Relaxed structures from a DFT study of interstitial H in amorphous Ga-Zn oxide (Ga:Zn = 2:1)

They can include metastable forms and reference structures, such as a clean host or a free molecule. Learned potentials proposed many of the starting structures, and made any amorphous part.

A periodic cell (Ga48HO96Zn24, charge -1), relaxed in r2SCAN:
169
Lattice="12.6909 0 0 0 12.6909 0 0 0 12.6909" pbc="T T T"
Ga 10.416 2.004 0.073
O 5.896 4.92 0.099
Ga 10.347 11.516 0.102
O 11.536 0.422 0.216
O 3.204 6.122 0.227
O 5.435 9.317 0.342
O 8.278 9.918 0.298
Ga 5.527 3.132 0.406
Ga 7.626 0.686 0.511
Ga 7.529 5.591 0.574
O 7.356 7.413 0.563
Ga 9.005 8.245 0.647
Zn 0.998 10.372 0.572
Ga 2.258 2.707 0.84
O 1.122 4.151 0.78
O 3.528 11.993 0.913
O 8.856 1.91 1.048
O 2.623 9.148 0.975
Ga 4.12 10.276 1.157
O 12.375 8.965 1.326
O 11.592 5.84 1.538
O 11.3 2.711 1.577
Ga 0.24 7.229 1.842
O 10.103 10.824 1.806
Ga 12.322 4.171 1.857
Zn 5.971 8.138 1.906
O 7.171 12.238 1.908
O 1.548 1.404 1.963
Ga 3.245 5.717 1.997
Ga 8.188 10.657 2.145
O 6.046 3.107 2.236
O 9.685 8.153 2.342
O 0.646 11.549 2.251
Ga 2.817 0.113 2.447
O 7.981 5.491 2.354
Ga 12.549 0.559 2.458
O 3.268 3.916 2.453
O 1.834 6.745 2.657
O 4.591 6.926 2.717
Ga 11.144 9.26 2.686
Zn 9.715 2.044 2.785
O 4.335 1.098 2.861
O 7.125 9.314 2.942
O 10.757 0.468 3.041
Zn 2.995 8.411 2.958
O 4.329 9.916 2.962
Ga 7.269 4.079 3.216
Zn 5.937 0.071 3.261
Ga 4.5 2.88 3.328
Zn 9.012 6.725 3.538
O 0.036 4.165 3.612
O 12.045 7.639 3.635
O 8.491 2.893 3.94
Ga 0.951 10.849 4.048
O 8.659 11.02 4.039
O 2.544 11.947 4.043
O 11.612 10.396 4.133
O 1.658 9.136 4.203
Ga 10.32 11.786 4.167
O 0.33 0.998 4.279
O 10.052 5.343 4.378
Zn 5.164 6.289 4.433
Zn 11.842 5.765 4.46
O 6.525 4.94 4.649
Ga 12.644 2.715 4.691
Ga 7.789 9.481 4.67
Zn 4.094 10.904 4.655
O 5.013 2.85 5.046
Ga 0.572 7.946 5.06
O 8.494 7.85 5.082
O 5.565 12.312 5.093
Ga 9.475 3.863 5.205
O 10.914 2.684 5.444
O 3.531 5.496 5.444
O 0.662 6.183 5.6
Zn 1.599 0.385 5.697
O 1.188 3.165 5.94
Ga 1.903 4.88 5.93
O 0.823 11.215 5.934
O 10.462 12.32 5.95
Zn 4.785 1.288 6.128
Ga 6.415 3.738 6.12
O 5.368 7.31 6.098
O 6.711 9.937 6.119
O 3.732 9.862 6.22
Zn 11.733 10.353 6.381
Ga 10.902 1.283 6.647
O 8.334 4.123 6.562
O 3.125 0.705 6.732
O 12.653 8.641 6.676
O 9.709 9.735 6.709
Ga 6.444 11.735 6.657
Ga 9.19 7.947 6.795
Ga 5.226 8.998 6.753
O 6.45 2.074 7.032
Ga 4.362 6.04 7.014
Zn 2.034 10.21 7.129
O 8.005 12.508 7.135
O 10.51 6.723 7.194
O 12.674 1.143 7.26
O 5.566 4.736 7.477
Ga 9.46 11.416 7.492
O 2.086 4.515 7.755
Ga 0.984 2.913 7.892
Zn 8.891 5.279 7.998
Ga 11.918 7.612 8.046
O 5.268 11.652 8.033
O 9.774 1.598 8.061
Ga 7.89 1.685 8.113
O 8.086 7.2 8.15
O 11.428 11.265 8.172
O 3.356 6.802 8.332
Zn 3.071 0.549 8.618
O 12.054 3.499 8.581
O 5.365 8.677 8.607
Ga 0.027 12.524 8.574
O 2.014 9.16 8.738
O 1.651 11.755 8.851
Ga 1.95 5.814 9.012
O 0.239 6.445 9.029
O 2.004 2.067 9.15
O 7.802 3.597 9.075
Ga 6.066 4.293 9.212
Ga 6.665 7.525 9.284
O 9.053 11.051 9.301
Ga 3.618 8.467 9.351
Zn 11.012 2.175 9.505
O 11.051 8.406 9.535
Zn 11.631 5.052 9.588
O 7.347 0.896 9.724
O 9.66 5.426 9.824
Zn 10.785 10.325 9.786
Ga 5.024 11.356 9.788
O 5.983 5.975 10.023
O 12.024 0.604 10.098
O 4.904 3.228 10.093
Zn 9.424 7.453 10.123
Ga 1.864 10.433 10.213
O 4.192 0.295 10.313
O 3.743 10.213 10.391
Ga 8.039 12.046 10.388
Zn 5.732 1.566 10.543
Zn 2.969 3.023 10.53
O 2.159 4.876 10.602
O 7.628 8.354 10.622
Ga 8.729 3.973 10.808
O 3.627 7.543 10.924
O 6.513 11.073 10.889
O 10.102 2.695 11.12
O 1.176 9.155 11.393
H 7.422 3.502 11.546
O 11.978 4.974 11.516
Ga 0.291 0.492 11.636
Zn 4.66 5.97 11.572
O 11.226 10.456 11.644
Zn 12.023 8.594 11.705
O 1.394 11.693 11.724
Zn 3.079 0.2 11.913
Ga 6.837 9.491 11.863
O 1.65 1.693 11.957
Ga 1.074 5.289 12.007
O 10.276 7.589 12.119
O 8.838 12.444 12.059
Ga 2.419 7.891 12.271
O 6.189 1.504 12.474
O 9.103 5.029 12.48
O 3.798 2.837 12.575
Ga 10.745 5.821 12.551
O 0.744 7.002 12.626

A periodic cell (Ga48HO96Zn24, charge -1), relaxed in HSE06:
169
Lattice="12.6909 0 0 0 12.6909 0 0 0 12.6909" pbc="T T T"
Ga 10.411 2.009 0.055
O 5.904 4.913 0.109
Ga 10.337 11.528 0.084
O 11.507 0.424 0.17
O 3.224 6.136 0.236
O 5.441 9.325 0.345
O 8.271 9.909 0.299
Ga 5.514 3.136 0.421
Ga 7.624 0.683 0.504
Ga 7.536 5.58 0.58
O 7.362 7.399 0.574
Zn 1.034 10.381 0.586
Ga 8.998 8.242 0.652
Ga 2.243 2.686 0.821
O 1.125 4.138 0.772
O 3.524 11.985 0.921
O 8.864 1.887 1.038
O 2.635 9.149 0.978
Ga 4.129 10.274 1.166
O 12.379 8.964 1.317
O 11.286 2.731 1.544
O 11.613 5.836 1.537
Ga 12.327 4.161 1.847
Ga 0.252 7.229 1.845
O 10.101 10.83 1.787
Zn 5.978 8.14 1.906
O 7.176 12.244 1.906
O 1.558 1.391 1.97
Ga 3.257 5.725 2
Ga 8.191 10.663 2.136
O 6.044 3.111 2.244
O 9.692 8.158 2.339
O 0.653 11.537 2.272
O 7.982 5.481 2.358
Ga 2.841 0.116 2.456
Ga 12.59 0.541 2.516
O 3.283 3.931 2.46
O 1.843 6.747 2.653
O 4.597 6.929 2.734
Ga 11.145 9.268 2.672
Zn 9.735 2.043 2.763
O 4.347 1.104 2.868
O 7.134 9.325 2.935
Zn 3.007 8.409 2.967
O 4.334 9.92 2.965
O 10.793 0.471 3.05
Ga 7.274 4.073 3.221
Zn 5.958 0.093 3.272
Ga 4.5 2.889 3.333
Zn 9.017 6.723 3.542
O 0.023 4.142 3.602
O 12.055 7.643 3.619
O 8.511 2.895 3.923
O 8.671 11.021 4.026
O 2.55 11.944 4.043
O 11.614 10.394 4.12
Ga 0.968 10.834 4.059
O 1.661 9.124 4.213
Ga 10.329 11.783 4.162
O 0.358 1.014 4.302
O 10.056 5.343 4.388
Zn 11.85 5.759 4.422
Zn 5.155 6.277 4.453
O 6.519 4.925 4.648
Ga 12.643 2.722 4.713
Ga 7.794 9.489 4.659
Zn 4.107 10.908 4.661
O 5.009 2.85 5.048
Ga 0.561 7.941 5.057
O 8.488 7.861 5.075
O 5.576 12.313 5.096
Ga 9.475 3.859 5.2
O 10.912 2.678 5.448
O 3.526 5.492 5.473
O 0.66 6.18 5.579
Zn 1.609 0.373 5.715
Ga 1.896 4.889 5.948
O 0.829 11.202 5.935
O 10.464 12.317 5.941
O 1.176 3.181 5.959
Zn 4.788 1.29 6.129
Ga 6.414 3.738 6.127
O 5.353 7.306 6.112
O 6.707 9.935 6.1
O 3.745 9.858 6.22
Zn 11.729 10.348 6.382
Ga 10.897 1.275 6.645
O 8.336 4.124 6.553
O 3.133 0.702 6.747
O 12.622 8.623 6.663
O 9.696 9.737 6.702
Ga 6.453 11.727 6.654
Ga 9.171 7.957 6.79
Ga 5.234 8.996 6.758
O 6.459 2.073 7.023
Ga 4.36 6.038 7.034
Zn 2.058 10.211 7.134
O 8.008 12.503 7.124
O 10.476 6.716 7.183
O 12.664 1.14 7.265
O 5.563 4.732 7.483
Ga 9.456 11.413 7.486
O 2.061 4.528 7.768
Ga 0.969 2.924 7.904
Zn 8.906 5.306 7.971
Ga 11.884 7.6 8.031
O 5.288 11.622 8.031
O 9.767 1.589 8.05
Ga 7.887 1.695 8.116
O 8.065 7.209 8.135
O 11.418 11.264 8.165
O 3.349 6.797 8.347
Zn 3.044 0.557 8.632
O 12.043 3.496 8.593
O 5.361 8.665 8.607
Ga 0.016 12.515 8.568
O 2.023 9.16 8.74
O 1.637 11.75 8.86
Ga 1.93 5.83 9.016
O 0.219 6.447 9.01
O 7.801 3.585 9.066
O 2.002 2.089 9.152
Ga 6.076 4.292 9.214
Ga 6.664 7.524 9.285
O 9.047 11.06 9.292
Ga 3.62 8.464 9.358
Zn 10.999 2.159 9.499
O 11.008 8.401 9.491
Zn 11.628 5.051 9.597
O 7.334 0.888 9.712
O 9.651 5.431 9.817
Zn 10.765 10.303 9.773
Ga 5.021 11.354 9.781
O 5.985 5.975 10.016
O 12.036 0.606 10.087
O 4.91 3.232 10.089
Zn 9.42 7.45 10.136
Ga 1.864 10.421 10.215
O 4.193 0.287 10.312
O 3.74 10.216 10.382
Ga 8.027 12.044 10.374
Zn 5.728 1.567 10.548
Zn 2.98 3.057 10.511
O 2.143 4.896 10.606
O 7.617 8.344 10.631
Ga 8.733 3.989 10.791
O 3.637 7.556 10.934
O 6.51 11.063 10.876
O 10.091 2.704 11.109
O 1.181 9.15 11.401
H 7.408 3.567 11.525
O 11.975 4.989 11.524
Ga 0.281 0.478 11.631
Zn 4.679 5.984 11.581
O 11.205 10.456 11.632
O 1.387 11.684 11.724
Zn 12.025 8.629 11.792
Zn 3.07 0.187 11.91
Ga 6.837 9.496 11.861
O 1.641 1.669 11.964
Ga 1.065 5.291 12.014
O 8.813 12.429 12.049
O 10.279 7.59 12.135
Ga 2.428 7.889 12.279
O 6.205 1.529 12.474
O 9.11 5.036 12.484
O 3.792 2.826 12.583
Ga 10.745 5.825 12.564
O 0.76 6.999 12.639

A periodic cell (Ga48HO96Zn24, charge -1), relaxed in r2SCAN:
169
Lattice="12.6909 0 0 0 12.6909 0 0 0 12.6909" pbc="T T T"
Ga 10.528 2.006 0.111
O 5.912 4.571 0.074
O 11.446 0.334 0.206
O 3.53 6.503 0.249
O 5.39 9.21 0.247
Ga 10.244 11.522 0.15
O 8.194 9.868 0.335
Ga 1.794 2.505 0.424
Ga 7.602 0.853 0.586
Zn 1 10.406 0.59
Ga 7.414 5.38 0.75
O 7.286 7.213 0.66
Ga 8.856 8.186 0.741
Ga 5.169 2.934 0.813
O 1.282 4.222 0.935
O 3.627 11.913 0.875
O 2.583 9.15 0.954
O 8.97 1.939 1.097
Ga 4.13 10.189 1.136
O 12.328 8.885 1.321
O 11.41 2.665 1.637
O 11.594 5.793 1.564
O 1.419 1.207 1.68
O 10.021 10.754 1.832
Ga 12.376 4.158 1.937
Ga 3.402 5.761 1.906
Ga 0.267 7.183 1.888
Zn 5.931 8.124 1.927
O 7.121 12.327 1.912
O 3.983 4.017 2.088
Ga 8.092 10.748 2.158
O 0.578 11.479 2.244
Ga 2.777 0.057 2.312
O 6.357 2.526 2.304
O 9.66 8.006 2.374
Ga 12.518 0.541 2.502
O 7.844 5.253 2.519
O 1.926 6.677 2.596
O 4.111 1.265 2.673
Ga 11.093 9.166 2.687
O 4.669 6.881 2.831
Zn 9.798 2.065 2.896
O 7.158 9.282 2.886
O 4.384 9.772 2.921
Zn 3.005 8.354 2.98
O 10.757 0.408 3.058
Zn 5.929 0.666 3.138
Ga 7.169 3.76 3.367
Ga 3.412 2.817 3.457
Zn 8.99 6.582 3.577
O 12.078 7.545 3.647
O 0.129 4.185 3.659
O 2.591 11.868 3.905
Ga 0.993 10.805 3.993
O 8.543 2.803 4.133
O 11.57 10.304 4.126
O 8.604 11.026 4.058
Ga 10.294 11.717 4.147
O 0.459 1.075 4.233
O 1.649 9.081 4.187
Ga 1.157 2.799 4.317
O 10.08 5.358 4.533
Zn 5.269 6.133 4.458
Zn 4.182 10.93 4.521
Zn 11.916 5.617 4.606
Ga 7.809 9.43 4.611
O 6.53 4.709 4.841
O 4.629 2.866 4.915
O 5.564 12.461 4.949
O 8.475 7.802 5.09
Ga 0.546 7.932 5.082
Ga 9.599 3.805 5.313
O 10.998 2.701 5.388
H 4.319 3.684 5.376
O 3.649 5.22 5.639
Zn 1.544 0.373 5.741
O 0.747 6.211 5.678
O 0.835 11.208 5.854
O 10.524 12.294 5.916
O 5.419 7.269 6.049
O 6.632 9.915 5.97
Zn 4.802 1.314 6.08
O 1.204 3.294 6.107
O 3.737 9.89 6.123
Ga 1.934 4.982 6.285
Zn 11.728 10.337 6.292
Ga 11.01 1.321 6.49
Ga 6.796 3.899 6.473
Ga 6.385 11.695 6.463
O 9.665 9.772 6.641
O 3.131 0.735 6.694
O 12.667 8.664 6.693
Ga 5.191 8.968 6.661
O 8.595 4.177 6.828
Ga 9.203 8.008 6.781
O 6.541 2.136 6.953
O 7.98 12.396 6.971
Ga 4.492 6.044 7.072
Zn 2.031 10.205 7.055
O 10.573 6.845 7.249
O 0.03 1.117 7.25
Ga 9.535 11.449 7.449
O 5.763 4.857 7.684
Ga 7.916 1.335 7.922
O 5.291 11.672 7.915
O 9.783 1.448 7.957
Ga 0.921 2.918 7.964
Zn 9.234 5.522 8.003
O 2.034 4.591 8.087
O 3.31 6.908 8.12
O 11.465 11.168 8.108
O 8.112 7.275 8.169
Ga 11.996 7.711 8.155
O 5.348 8.702 8.541
Ga 0.006 12.477 8.521
Zn 3.07 0.558 8.579
O 11.974 3.447 8.658
O 1.935 9.243 8.705
O 1.663 11.793 8.826
O 0.294 6.524 9.146
O 1.946 2.003 9.184
Ga 3.552 8.518 9.23
Ga 2.088 6.037 9.305
Ga 6.688 7.638 9.277
O 9.084 11.177 9.269
Zn 10.926 2.049 9.484
Ga 6.04 4.466 9.489
O 7.319 0.893 9.621
Zn 11.802 5.05 9.632
O 11.083 8.491 9.616
O 7.678 3.742 9.687
Ga 5.044 11.361 9.67
Zn 10.801 10.434 9.816
O 9.83 5.561 9.857
O 11.848 0.398 10.031
O 4.825 3.298 10.105
O 5.858 6.197 10.139
O 4.276 0.307 10.211
Zn 9.46 7.579 10.214
Ga 1.876 10.519 10.213
O 3.769 10.181 10.318
Zn 2.928 3.113 10.355
Ga 8.037 12.097 10.407
Zn 5.78 1.68 10.544
O 3.04 7.361 10.578
O 7.643 8.402 10.645
Ga 9.016 4.132 10.809
O 2.119 4.834 10.784
O 6.504 11.08 10.805
O 10.071 2.645 11.138
O 1.108 9.345 11.475
Ga 0.153 0.471 11.561
O 11.853 4.932 11.608
Zn 4.824 5.979 11.729
O 11.133 10.46 11.691
O 1.545 11.952 11.688
O 0.598 2.205 11.803
Zn 11.948 8.656 11.825
Ga 6.808 9.562 11.838
Zn 3.362 0.246 11.926
Ga 0.919 5.207 12.074
O 8.729 12.454 12.105
O 10.174 7.561 12.204
Ga 2.35 7.921 12.216
O 6.151 1.607 12.465
O 3.506 2.269 12.489
O 8.998 4.933 12.51
O 0.774 6.962 12.641
Ga 10.652 5.821 12.652

A periodic cell (Ga48HO96Zn24, charge -1), relaxed in HSE06:
169
Lattice="12.6909 0 0 0 12.6909 0 0 0 12.6909" pbc="T T T"
Ga 10.5 2.004 0.103
O 5.933 4.569 0.096
Ga 10.256 11.54 0.135
O 11.441 0.357 0.163
O 3.54 6.506 0.241
O 5.401 9.223 0.252
O 8.198 9.858 0.334
Ga 1.85 2.501 0.447
Ga 7.606 0.831 0.576
Zn 1.045 10.443 0.574
O 7.297 7.209 0.671
Ga 8.861 8.185 0.745
Ga 5.192 2.929 0.829
Ga 7.432 5.382 0.762
O 1.288 4.209 0.923
O 2.593 9.157 0.939
O 3.633 11.911 0.9
O 8.964 1.909 1.102
Ga 4.137 10.188 1.142
O 12.337 8.885 1.319
O 11.376 2.705 1.594
O 11.614 5.794 1.551
O 1.425 1.201 1.699
O 10.026 10.771 1.813
Ga 12.384 4.154 1.915
Ga 3.418 5.775 1.903
Ga 0.277 7.183 1.884
Zn 5.936 8.134 1.931
O 7.124 12.317 1.905
O 4.001 4.042 2.115
Ga 8.105 10.747 2.147
Ga 2.802 0.072 2.333
O 6.351 2.528 2.324
O 0.573 11.46 2.261
O 9.668 8.02 2.373
O 7.859 5.251 2.525
Ga 12.561 0.513 2.551
O 1.935 6.682 2.582
Ga 11.101 9.174 2.677
O 4.124 1.253 2.756
O 4.675 6.885 2.838
Zn 9.822 2.07 2.883
O 7.167 9.292 2.881
O 4.391 9.763 2.918
Zn 3.011 8.352 2.988
O 10.793 0.413 3.066
Zn 5.953 0.657 3.147
Ga 7.185 3.76 3.366
Ga 3.437 2.837 3.47
O 0.115 4.161 3.638
Zn 9.008 6.59 3.587
O 12.087 7.542 3.634
O 2.592 11.844 3.897
Ga 1.007 10.784 3.996
O 8.618 11.025 4.041
O 8.561 2.808 4.12
O 11.565 10.3 4.119
Ga 10.303 11.716 4.137
O 1.652 9.065 4.203
O 0.49 1.082 4.251
Ga 1.172 2.811 4.311
O 10.085 5.358 4.545
Zn 5.257 6.116 4.466
Zn 4.194 10.926 4.519
Zn 11.925 5.601 4.583
Ga 7.813 9.441 4.601
O 6.522 4.69 4.835
O 4.604 2.884 4.963
O 5.576 12.448 4.963
O 8.47 7.815 5.085
Ga 0.531 7.924 5.08
Ga 9.593 3.808 5.317
O 10.982 2.7 5.412
H 4.281 3.692 5.42
O 3.637 5.224 5.661
O 0.745 6.207 5.668
Zn 1.546 0.356 5.752
O 0.837 11.192 5.851
O 10.511 12.289 5.908
O 6.637 9.908 5.964
Zn 4.793 1.301 6.071
O 1.2 3.309 6.099
O 5.413 7.258 6.053
O 3.761 9.877 6.115
Ga 1.927 4.993 6.304
Zn 11.724 10.339 6.297
Ga 10.984 1.31 6.492
Ga 6.782 3.89 6.468
Ga 6.382 11.678 6.475
O 9.657 9.769 6.65
O 3.139 0.69 6.699
O 12.641 8.652 6.682
Ga 5.206 8.956 6.66
O 8.577 4.179 6.821
Ga 9.178 8.013 6.779
O 6.539 2.13 6.953
Zn 2.053 10.187 7.026
O 7.973 12.387 6.97
Ga 4.488 6.047 7.082
O 0.003 1.11 7.245
O 10.54 6.843 7.237
Ga 9.526 11.445 7.446
O 5.745 4.841 7.682
Ga 7.899 1.319 7.921
Ga 0.863 2.909 7.922
O 5.304 11.645 7.931
O 9.762 1.441 7.954
Zn 9.208 5.531 7.998
O 2.012 4.6 8.104
O 3.305 6.91 8.121
Ga 11.953 7.708 8.135
O 11.45 11.184 8.107
O 8.081 7.274 8.152
O 5.345 8.685 8.537
Ga 12.683 12.482 8.527
Zn 3.05 0.538 8.585
O 11.946 3.45 8.648
O 1.958 9.262 8.688
O 1.636 11.8 8.863
O 1.925 2.007 9.107
O 0.266 6.533 9.117
Ga 3.556 8.524 9.228
Ga 2.058 6.081 9.298
Ga 6.682 7.633 9.282
O 9.075 11.191 9.264
Zn 10.904 2.047 9.479
Ga 6.026 4.467 9.485
O 7.3 0.891 9.617
Zn 11.793 5.053 9.628
O 11.04 8.491 9.577
O 7.653 3.748 9.717
Ga 5.042 11.365 9.683
Zn 10.778 10.418 9.803
O 9.814 5.557 9.854
O 11.865 0.427 10.035
Zn 2.888 3.218 10.149
O 4.798 3.315 10.111
O 5.844 6.195 10.134
O 4.267 0.304 10.22
Zn 9.46 7.571 10.231
Ga 1.879 10.51 10.213
O 3.77 10.181 10.317
Ga 8.025 12.102 10.401
Zn 5.759 1.69 10.557
O 3.011 7.381 10.566
O 7.632 8.39 10.651
Ga 9.005 4.14 10.813
O 2.108 4.87 10.769
O 6.507 11.072 10.804
O 10.063 2.66 11.136
O 1.106 9.345 11.469
Ga 0.175 0.488 11.558
O 11.862 4.94 11.602
O 11.118 10.463 11.677
O 1.544 11.943 11.715
O 0.734 2.185 11.772
Zn 4.851 5.953 11.752
Ga 6.814 9.562 11.841
Zn 11.949 8.688 11.886
Zn 3.37 0.258 11.952
Ga 0.925 5.204 12.076
O 8.726 12.445 12.094
O 10.18 7.557 12.214
Ga 2.349 7.922 12.214
O 6.188 1.623 12.46
O 9.006 4.941 12.51
O 3.577 2.219 12.625
Ga 10.663 5.819 12.65
O 0.786 6.956 12.645
